Relaxed structures from a DFT study of Si(OEt)4 adsorbed on α-quartz SiO2(0001) with 9.7 geminal silanols per nm²

They can include metastable forms and reference structures, such as a clean host or a free molecule. Learned potentials proposed many of the starting structures, and made any amorphous part.

A slab (C8H48O88Si36), relaxed in r2SCAN+rVV10 with the first 56 atoms held:
180
Lattice="12.8783 0 0 -6.4392 11.153 0 0 0 33" pbc="T T F"
O 4.898 0.035 5
H 0.004 0.703 5.009
O 0.299 1.628 5
H 8.283 2.296 5.009
O 8.578 3.221 5
H 3.683 3.89 5.009
O 3.978 4.815 5
H -0.916 5.483 5.009
O -0.621 6.408 5
H 7.363 7.076 5.009
O 7.658 8.001 5
H 2.764 8.669 5.009
O 3.058 9.595 5
H -1.836 10.263 5.009
H 6.634 0.006 5.192
H 2.035 1.599 5.192
H 10.314 3.192 5.192
H 5.714 4.786 5.192
H 1.115 6.379 5.192
H -3.485 7.972 5.192
H 4.794 9.565 5.192
O 7.541 0.274 5.441
O 2.942 1.867 5.441
O -1.658 3.46 5.441
O 6.621 5.053 5.441
O 2.022 6.647 5.441
O -2.578 8.24 5.441
O 5.701 9.833 5.441
Si 4.106 0.968 6.098
Si -0.493 2.562 6.098
Si 7.786 4.155 6.098
Si 3.187 5.748 6.098
Si -1.413 7.341 6.098
Si 6.866 8.935 6.098
Si 2.267 10.528 6.098
O 9.677 0.513 6.697
O 5.077 2.107 6.697
O 0.478 3.7 6.697
O 8.757 5.293 6.697
O 4.157 6.887 6.697
O -0.442 8.48 6.697
O -5.042 10.073 6.697
O -0.869 1.538 7.291
O 7.41 3.131 7.291
O 2.81 4.724 7.291
O -1.789 6.317 7.291
O 6.49 7.911 7.291
O 1.891 9.504 7.291
O -2.709 11.097 7.291
Si 10.744 0.739 7.89
Si 6.144 2.333 7.89
Si 1.545 3.926 7.89
Si -3.054 5.519 7.89
Si 5.224 7.113 7.89
Si 0.625 8.706 7.89
Si -3.974 10.299 7.89
O 6.6 0.914 8.498
O 2.021 2.509 8.491
O 10.318 4.096 8.46
O 5.7 5.696 8.493
O 1.105 7.294 8.496
O -3.501 8.878 8.485
O 4.776 10.468 8.474
O 10.055 1.566 9.089
O 5.466 3.169 9.096
O 0.87 4.764 9.091
O 9.143 6.348 9.097
O 4.549 7.945 9.098
O -0.067 9.548 9.091
O -4.646 11.14 9.098
Si 1.752 1.481 9.71
Si 10.015 3.068 9.667
Si 5.416 4.66 9.701
Si 0.829 6.253 9.702
Si -3.773 7.846 9.697
Si 4.507 9.442 9.69
Si -0.11 11.037 9.715
O 8.545 3.305 10.285
O 4.904 0.115 10.442
O 0.295 1.699 10.377
O 3.956 4.864 10.359
O -0.635 6.451 10.353
O 7.653 8.063 10.37
O 3.052 9.64 10.363
O 7.487 0.112 10.822
O 2.889 1.723 10.834
O -1.753 3.29 10.814
O 6.539 4.885 10.847
O 1.963 6.486 10.834
O -2.63 8.072 10.818
O 5.649 9.697 10.804
Si 7.864 4.192 11.448
Si 4.164 1.046 11.55
Si -0.437 2.635 11.475
Si 3.251 5.774 11.494
Si -1.336 7.377 11.476
Si 6.948 9.018 11.47
Si 2.347 10.578 11.473
O 9.853 0.521 11.975
O 0.575 3.792 11.953
O 8.924 5.285 11.978
O 4.333 6.846 12.028
O -0.245 8.453 11.98
O -4.859 10.108 11.979
O 5.205 2.148 12.104
O 7.483 3.279 12.72
O 3.691 0.208 12.847
O -0.881 1.798 12.786
O 2.785 4.911 12.778
O -1.776 6.524 12.777
O 6.481 8.191 12.777
O 1.906 9.744 12.788
Si 10.759 0.882 13.269
Si 6.218 2.474 13.326
Si 1.49 4.066 13.265
Si -3.035 5.632 13.266
Si 5.267 7.256 13.286
Si 0.659 8.833 13.268
Si -3.931 10.349 13.296
O -3.047 9.079 13.805
O 2.003 2.702 13.929
O -2.304 4.385 13.994
O 6.062 6.06 14.026
O 1.399 7.603 14.017
O 5.051 10.788 13.995
H 6.486 0.299 14.137
O 6.879 1.193 14.062
H -3.471 8.252 14.111
H 10.161 3.515 14.166
H 5.748 5.135 14.168
H 7.972 6.39 14.249
H 0.992 6.722 14.167
H 3.367 7.96 14.238
H -1.252 9.535 14.153
H 4.649 9.912 14.16
H 8.864 1.56 14.254
O 9.816 1.762 14.281
H -0.335 4.827 14.294
O 0.62 5.018 14.288
O 8.937 6.535 14.286
O 4.323 8.138 14.299
O -0.297 9.729 14.252
H -5.814 10.981 14.304
O 5.533 3.511 14.37
O -4.87 10.877 14.504
H 1.831 2.489 14.868
H 4.948 3.288 15.128
H 3.563 5.145 15.222
H -0.582 2.187 15.419
H 3.999 0.541 15.688
C 3.475 4.936 16.291
H -2.053 9.294 16.389
C -0.652 2.187 16.508
O 3.963 3.583 16.488
H 2.413 4.98 16.549
H 5.515 0.335 16.583
O 1.734 2.285 16.597
C 4.427 0.272 16.663
H 0.692 0.523 16.805
H 11.338 1.62 16.787
H -0.773 3.22 16.841
H 5.345 5.837 16.849
H 3.96 6.931 16.896
C 0.588 1.57 17.102
C 4.287 5.911 17.106
H -3.539 9.966 17.071
C -2.451 10.041 17.076
Si 3.117 2.534 17.421
O 4.012 1.218 17.661
H -2.084 9.82 18.079
H 0.582 1.632 18.194
H 4.166 5.718 18.173
O 2.728 3.167 18.858
H 4.618 3.676 19.554
C 3.665 3.291 19.936
H 3.853 2.298 20.355
H 2.916 5.212 20.55
C 3.091 4.222 20.975
H 2.141 3.837 21.348
H 3.78 4.322 21.814

A slab (C8H48O88Si36), relaxed in r2SCAN+rVV10 with the first 56 atoms held:
180
Lattice="12.8783 0 0 -6.4392 11.153 0 0 0 33" pbc="T T F"
O 4.898 0.035 5
H 0.004 0.703 5.009
O 0.299 1.628 5
H 8.283 2.296 5.009
O 8.578 3.221 5
H 3.683 3.89 5.009
O 3.978 4.815 5
H -0.916 5.483 5.009
O -0.621 6.408 5
H 7.363 7.076 5.009
O 7.658 8.001 5
H 2.764 8.669 5.009
O 3.058 9.595 5
H -1.836 10.263 5.009
H 6.634 0.006 5.192
H 2.035 1.599 5.192
H 10.314 3.192 5.192
H 5.714 4.786 5.192
H 1.115 6.379 5.192
H -3.485 7.972 5.192
H 4.794 9.565 5.192
O 7.541 0.274 5.441
O 2.942 1.867 5.441
O -1.658 3.46 5.441
O 6.621 5.053 5.441
O 2.022 6.647 5.441
O -2.578 8.24 5.441
O 5.701 9.833 5.441
Si 4.106 0.968 6.098
Si -0.493 2.562 6.098
Si 7.786 4.155 6.098
Si 3.187 5.748 6.098
Si -1.413 7.341 6.098
Si 6.866 8.935 6.098
Si 2.267 10.528 6.098
O 9.677 0.513 6.697
O 5.077 2.107 6.697
O 0.478 3.7 6.697
O 8.757 5.293 6.697
O 4.157 6.887 6.697
O -0.442 8.48 6.697
O -5.042 10.073 6.697
O -0.869 1.538 7.291
O 7.41 3.131 7.291
O 2.81 4.724 7.291
O -1.789 6.317 7.291
O 6.49 7.911 7.291
O 1.891 9.504 7.291
O -2.709 11.097 7.291
Si 10.744 0.739 7.89
Si 6.144 2.333 7.89
Si 1.545 3.926 7.89
Si -3.054 5.519 7.89
Si 5.224 7.113 7.89
Si 0.625 8.706 7.89
Si -3.974 10.299 7.89
O 6.623 0.919 8.492
O 2.018 2.505 8.485
O 10.299 4.097 8.476
O 5.684 5.695 8.498
O 1.103 7.29 8.491
O -3.493 8.873 8.466
O 4.786 10.477 8.492
O 10.067 1.572 9.097
O 5.457 3.177 9.094
O 0.874 4.767 9.098
O 9.13 6.344 9.089
O 4.546 7.949 9.095
O -0.054 9.544 9.089
O -4.654 11.128 9.097
Si 1.745 1.471 9.696
Si 10.029 3.07 9.691
Si 5.417 4.666 9.717
Si 0.835 6.261 9.709
Si -3.793 7.844 9.672
Si 4.498 9.441 9.7
Si -0.096 11.033 9.698
O 4.879 0.08 10.346
O 7.619 8.07 10.305
O 3.036 9.651 10.35
O 0.288 1.679 10.363
O 8.578 3.275 10.369
O 3.992 4.898 10.442
O -0.623 6.48 10.374
O 7.478 0.117 10.829
O 2.885 1.7 10.819
O -1.707 3.318 10.807
O 6.574 4.896 10.825
O 1.973 6.501 10.833
O -2.679 8.064 10.815
O 5.618 9.662 10.848
Si 4.181 1.004 11.473
Si -0.41 2.631 11.469
Si 7.871 4.209 11.482
Si -1.355 7.42 11.469
Si 6.936 8.967 11.462
Si 2.33 10.561 11.484
Si 3.246 5.823 11.552
O -0.351 8.591 11.931
O 9.846 0.485 12.018
O 5.274 2.079 11.977
O 0.67 3.716 11.97
O 8.933 5.305 11.997
O -4.874 10.057 11.983
O 4.284 6.925 12.116
O 6.545 8.076 12.748
O 3.744 0.149 12.773
O -0.873 1.802 12.776
O 7.428 3.364 12.789
O 2.775 4.975 12.841
O -1.785 6.582 12.786
O 1.87 9.694 12.767
Si 0.577 8.84 13.241
Si 10.783 0.874 13.28
Si 6.18 2.451 13.265
Si 1.594 3.961 13.287
Si -3.016 5.661 13.275
Si 5.293 7.241 13.343
Si -3.948 10.406 13.266
O 2.481 2.696 13.805
O 1.1 7.463 13.868
O 6.92 1.218 14.008
O -2.279 4.409 13.988
O -3.208 9.161 13.989
O 5.128 10.814 14.004
H 2.058 1.871 14.118
H 5.578 5.065 14.14
O 5.975 5.957 14.056
H 6.516 0.337 14.162
H 8.893 1.583 14.245
H 4.271 3.153 14.154
H 10.193 3.537 14.16
H -3.616 8.291 14.171
H 4.787 9.908 14.184
H 0.621 0.003 14.252
O 1.584 0.149 14.293
O 9.85 1.758 14.3
O 5.227 3.344 14.254
H -0.295 4.586 14.289
H 7.992 6.335 14.307
O 8.943 6.538 14.314
H -1.245 9.589 14.284
O -0.288 9.773 14.284
O 4.592 8.244 14.416
O 0.649 4.486 14.49
H 0.864 7.219 14.79
H 3.982 7.967 15.13
H 2.558 9.779 15.258
H 2.933 5.189 15.691
H -1.32 6.606 15.963
C 2.531 9.595 16.335
H 3.693 2.882 16.415
O 0.6 7.055 16.445
O 2.906 8.208 16.535
C 3.357 4.987 16.682
H 4.423 5.231 16.652
H 1.499 9.748 16.666
H 4.514 10.31 16.748
H 9.695 0.391 16.845
H -0.237 4.517 16.832
C -0.705 6.615 16.866
H 2.08 3.291 17.02
C 3.139 3.547 17.077
C 3.489 10.501 17.067
Si 1.929 7.201 17.383
C -0.677 5.248 17.509
H -1.112 7.366 17.548
H -1.696 4.938 17.747
O 2.734 5.834 17.659
H 3.487 3.386 18.098
H 3.42 10.345 18.143
H -0.1 5.262 18.437
O 1.448 7.797 18.809
H 4.063 7.876 19.556
H 2.142 6.373 20.138
C 2.013 7.458 20.08
C 3.331 8.161 20.315
H 3.203 9.243 20.288
H 1.276 7.755 20.828
H 3.732 7.887 21.293

A slab (C8H48O88Si36), relaxed in r2SCAN+rVV10 with the first 56 atoms held:
180
Lattice="12.8783 0 0 -6.4392 11.153 0 0 0 33" pbc="T T F"
O 4.898 0.035 5
H 0.004 0.703 5.009
O 0.299 1.628 5
H 8.283 2.296 5.009
O 8.578 3.221 5
H 3.683 3.89 5.009
O 3.978 4.815 5
H -0.916 5.483 5.009
O -0.621 6.408 5
H 7.363 7.076 5.009
O 7.658 8.001 5
H 2.764 8.669 5.009
O 3.058 9.595 5
H -1.836 10.263 5.009
H 6.634 0.006 5.192
H 2.035 1.599 5.192
H 10.314 3.192 5.192
H 5.714 4.786 5.192
H 1.115 6.379 5.192
H -3.485 7.972 5.192
H 4.794 9.565 5.192
O 7.541 0.274 5.441
O 2.942 1.867 5.441
O -1.658 3.46 5.441
O 6.621 5.053 5.441
O 2.022 6.647 5.441
O -2.578 8.24 5.441
O 5.701 9.833 5.441
Si 4.106 0.968 6.098
Si -0.493 2.562 6.098
Si 7.786 4.155 6.098
Si 3.187 5.748 6.098
Si -1.413 7.341 6.098
Si 6.866 8.935 6.098
Si 2.267 10.528 6.098
O 9.677 0.513 6.697
O 5.077 2.107 6.697
O 0.478 3.7 6.697
O 8.757 5.293 6.697
O 4.157 6.887 6.697
O -0.442 8.48 6.697
O -5.042 10.073 6.697
O -0.869 1.538 7.291
O 7.41 3.131 7.291
O 2.81 4.724 7.291
O -1.789 6.317 7.291
O 6.49 7.911 7.291
O 1.891 9.504 7.291
O -2.709 11.097 7.291
Si 10.744 0.739 7.89
Si 6.144 2.333 7.89
Si 1.545 3.926 7.89
Si -3.054 5.519 7.89
Si 5.224 7.113 7.89
Si 0.625 8.706 7.89
Si -3.974 10.299 7.89
O 6.615 0.913 8.485
O 2.009 2.506 8.49
O 10.299 4.101 8.489
O 5.728 5.692 8.458
O 1.091 7.287 8.493
O -3.5 8.885 8.499
O 4.773 10.469 8.483
O 10.072 1.578 9.098
O 5.459 3.165 9.089
O 0.864 4.761 9.095
O 9.146 6.357 9.093
O 4.547 7.94 9.099
O -0.055 9.541 9.095
O -4.659 11.139 9.093
Si 1.739 1.477 9.706
Si 10.031 3.072 9.706
Si 5.426 4.667 9.668
Si 0.812 6.252 9.703
Si -3.77 7.846 9.709
Si 4.504 9.437 9.697
Si -0.095 11.034 9.697
O 3.959 4.914 10.287
O 4.894 0.087 10.379
O 0.299 1.692 10.408
O 8.576 3.284 10.379
O -0.643 6.449 10.376
O 7.651 8.051 10.379
O 3.048 9.639 10.367
O 7.489 0.12 10.814
O 2.892 1.715 10.817
O -1.706 3.313 10.828
O 6.54 4.887 10.815
O 1.944 6.489 10.835
O -2.632 8.074 10.836
O 5.646 9.677 10.816
Si 3.273 5.81 11.44
Si 4.186 1.032 11.483
Si -0.413 2.64 11.515
Si 7.85 4.226 11.477
Si -1.346 7.367 11.507
Si 6.941 8.992 11.485
Si 2.345 10.584 11.475
O 9.864 0.519 11.973
O 5.255 2.126 11.991
O 0.66 3.726 12.029
O 8.883 5.354 11.973
O 4.325 6.915 11.963
O -0.265 8.45 12.022
O -4.865 10.085 11.991
O 2.895 4.904 12.718
O 3.731 0.209 12.799
O -0.887 1.809 12.82
O 7.411 3.393 12.795
O -1.808 6.527 12.805
O 6.478 8.17 12.799
O 1.889 9.763 12.789
Si 10.754 0.876 13.281
Si 6.169 2.481 13.281
Si 1.62 4.083 13.288
Si -3.091 5.668 13.288
Si 5.222 7.264 13.267
Si 0.655 8.845 13.296
Si -3.957 10.453 13.282
O 6.909 1.229 13.992
O 2.302 2.822 14.044
O -2.5 4.385 14.044
O 5.953 6.009 13.982
O 1.416 7.634 14.046
O -3.22 9.214 14.013
O 5.076 10.783 13.985
H 9.968 3.508 14.141
H 5.549 5.134 14.146
H 6.503 0.354 14.163
H 1.897 1.939 14.168
H 1.064 6.722 14.192
H -3.619 8.327 14.16
H -1.233 9.576 14.247
H 4.665 9.916 14.174
H 0.595 0.007 14.257
O 1.549 0.204 14.28
H 8.838 1.504 14.262
O 9.79 1.714 14.303
H 4.286 3.167 14.28
O 5.241 3.365 14.303
O 0.818 5.071 14.29
H 7.932 6.445 14.264
O 8.885 6.641 14.258
H 3.337 7.97 14.27
O 4.297 8.153 14.282
O -0.278 9.762 14.286
H 0.537 4.718 15.179
H 3.236 5.488 15.522
H -0.719 2.627 15.796
H -1.21 6.548 15.787
H -1.852 8.171 16.081
O 0.26 4.193 16.642
C 3.254 5.236 16.589
C -1.558 7.237 16.561
H 3.149 4.148 16.671
H 10.436 4.194 16.678
H 5.393 5.223 16.736
C -0.621 3.061 16.795
H -2.443 6.803 17.029
H 4.648 6.786 17.105
H 0.425 7.891 17.116
C 4.542 5.706 17.22
O 2.139 5.892 17.203
C -1.973 3.461 17.335
H -0.128 2.334 17.445
H 10.261 2.581 17.386
C -0.481 7.502 17.59
Si 0.845 5.154 17.841
H -1.885 3.885 18.337
H 4.562 5.462 18.282
O -0.163 6.317 18.334
H -0.823 8.236 18.323
O 1.111 4.155 19.086
H 2.651 6.146 20.153
C 1.22 4.559 20.454
H 3.373 4.563 20.483
H 0.389 5.227 20.699
C 2.547 5.229 20.736
H 1.112 3.649 21.048
H 2.621 5.486 21.794

A slab (C8H48O88Si36), relaxed in r2SCAN+rVV10 with the first 56 atoms held:
180
Lattice="12.8783 0 0 -6.4392 11.153 0 0 0 33" pbc="T T F"
O 4.898 0.035 5
H 0.004 0.703 5.009
O 0.299 1.628 5
H 8.283 2.296 5.009
O 8.578 3.221 5
H 3.683 3.89 5.009
O 3.978 4.815 5
H -0.916 5.483 5.009
O -0.621 6.408 5
H 7.363 7.076 5.009
O 7.658 8.001 5
H 2.764 8.669 5.009
O 3.058 9.595 5
H -1.836 10.263 5.009
H 6.634 0.006 5.192
H 2.035 1.599 5.192
H 10.314 3.192 5.192
H 5.714 4.786 5.192
H 1.115 6.379 5.192
H -3.485 7.972 5.192
H 4.794 9.565 5.192
O 7.541 0.274 5.441
O 2.942 1.867 5.441
O -1.658 3.46 5.441
O 6.621 5.053 5.441
O 2.022 6.647 5.441
O -2.578 8.24 5.441
O 5.701 9.833 5.441
Si 4.106 0.968 6.098
Si -0.493 2.562 6.098
Si 7.786 4.155 6.098
Si 3.187 5.748 6.098
Si -1.413 7.341 6.098
Si 6.866 8.935 6.098
Si 2.267 10.528 6.098
O 9.677 0.513 6.697
O 5.077 2.107 6.697
O 0.478 3.7 6.697
O 8.757 5.293 6.697
O 4.157 6.887 6.697
O -0.442 8.48 6.697
O -5.042 10.073 6.697
O -0.869 1.538 7.291
O 7.41 3.131 7.291
O 2.81 4.724 7.291
O -1.789 6.317 7.291
O 6.49 7.911 7.291
O 1.891 9.504 7.291
O -2.709 11.097 7.291
Si 10.744 0.739 7.89
Si 6.144 2.333 7.89
Si 1.545 3.926 7.89
Si -3.054 5.519 7.89
Si 5.224 7.113 7.89
Si 0.625 8.706 7.89
Si -3.974 10.299 7.89
O 6.609 0.913 8.49
O 2.02 2.508 8.488
O 10.322 4.098 8.461
O 5.692 5.694 8.493
O 1.098 7.293 8.501
O -3.506 8.876 8.483
O 4.774 10.471 8.481
O 10.06 1.57 9.091
O 5.465 3.168 9.095
O 0.866 4.763 9.093
O 9.147 6.346 9.099
O 4.543 7.947 9.095
O -0.06 9.547 9.092
O -4.646 11.138 9.098
Si 1.752 1.479 9.705
Si 10.025 3.072 9.671
Si 5.415 4.659 9.704
Si 0.828 6.252 9.709
Si -3.774 7.844 9.697
Si 4.504 9.442 9.695
Si -0.1 11.038 9.707
O 8.56 3.313 10.297
O 4.901 0.104 10.41
O 0.296 1.69 10.376
O 3.96 4.856 10.375
O -0.63 6.453 10.378
O 7.647 8.044 10.366
O 3.056 9.649 10.38
O 7.491 0.122 10.818
O 2.892 1.721 10.827
O -1.736 3.295 10.814
O 6.548 4.895 10.835
O 1.966 6.479 10.836
O -2.632 8.083 10.815
O 5.651 9.684 10.808
Si 7.872 4.213 11.448
Si 4.185 1.05 11.516
Si -0.427 2.632 11.475
Si 3.255 5.775 11.505
Si -1.338 7.395 11.484
Si 6.945 8.994 11.471
Si 2.347 10.593 11.485
O 9.851 0.536 11.994
O 5.25 2.139 12.039
O 0.61 3.757 11.969
O 8.929 5.314 11.97
O 4.334 6.86 12.017
O -0.26 8.483 11.986
O -4.85 10.079 11.966
O 7.486 3.316 12.729
O 3.711 0.215 12.819
O -0.866 1.802 12.793
O 2.796 4.934 12.804
O -1.8 6.577 12.8
O 6.486 8.178 12.787
O 1.891 9.768 12.8
Si 10.768 0.894 13.283
Si 6.21 2.498 13.298
Si 1.514 4.07 13.284
Si -3.056 5.672 13.274
Si 5.251 7.262 13.291
Si 0.644 8.856 13.279
Si -3.968 10.437 13.279
O 2.112 2.792 14.04
O -2.322 4.426 14.002
O 6.011 6.055 14.047
O 1.379 7.621 14.02
O -3.204 9.194 13.987
O 5.069 10.793 13.991
H 6.481 0.34 14.148
O 6.877 1.231 14.056
H 0.984 6.73 14.149
H 1.695 1.921 14.161
H 10.154 3.552 14.176
H 5.656 5.146 14.199
H 3.357 7.994 14.238
H -3.614 8.325 14.173
H -1.252 9.563 14.24
H 4.66 9.919 14.162
O 1.504 0.12 14.297
H 8.894 1.589 14.299
O 9.848 1.782 14.305
O 5.423 3.498 14.301
H -0.341 4.846 14.268
O 0.611 5.047 14.252
H 7.935 6.383 14.266
O 8.894 6.569 14.279
O 4.312 8.182 14.273
O -0.298 9.76 14.27
H -5.887 11.064 14.256
H 5.001 3.135 15.129
H 4.014 0.918 15.462
H 3.313 4.838 15.715
H 7.367 3.726 15.925
H 3.781 6.479 16.191
C 4.148 1.177 16.515
O 4.502 2.573 16.526
H 8.941 4.266 16.525
C 3.462 5.507 16.57
H 6.177 0.468 16.674
H 1.398 6.057 16.746
C 8.055 3.676 16.772
H 8.359 2.638 16.914
H 3.184 1.063 17.014
H -1.498 10.419 17.069
C 5.212 0.32 17.16
O 4.548 5.023 17.369
C 2.186 5.634 17.372
H 1.85 4.659 17.729
Si 4.783 3.497 17.855
H 7.069 5.252 17.867
C 7.403 4.222 18.024
H 5.315 0.558 18.22
H 2.339 6.287 18.232
O 6.29 3.422 18.44
H 8.109 4.215 18.858
O 3.788 2.898 18.985
H 4.23 5.225 20.344
C 3.941 3.087 20.394
H 2.544 4.722 20.53
H 4.973 2.856 20.678
C 3.572 4.492 20.815
H 3.286 2.355 20.871
H 3.663 4.596 21.898

The free adsorbate (C8H20O4Si), relaxed in r2SCAN+rVV10:
33
C8H20O4Si
Si 0.109 -0.076 -0.19
C 0.378 1.313 3.5
C 0.893 0.562 2.296
O -0.134 0.517 1.304
H -0.505 0.82 3.907
H 0.106 2.334 3.227
H 1.143 1.354 4.277
H 1.177 -0.46 2.564
H 1.78 1.058 1.883
C -3.633 -0.438 -1.41
C -2.524 -0.546 -0.391
O -1.321 -0.026 -0.96
H -4.566 -0.826 -0.997
H -3.787 0.603 -1.695
H -3.387 -1.008 -2.306
H -2.768 0.019 0.514
H -2.369 -1.592 -0.099
C 1.181 3.146 -0.596
C 0.918 2.065 -1.623
O 1.169 0.765 -1.088
H 0.505 3.043 0.255
H 2.208 3.085 -0.233
H 1.03 4.133 -1.038
H -0.112 2.119 -1.99
H 1.584 2.18 -2.481
C 1.591 -3.718 -0.607
C 1.165 -2.362 -1.117
O 0.714 -1.574 -0.014
H 0.756 -4.225 -0.123
H 1.944 -4.339 -1.432
H 2.398 -3.615 0.119
H 1.999 -1.85 -1.608
H 0.357 -2.462 -1.851
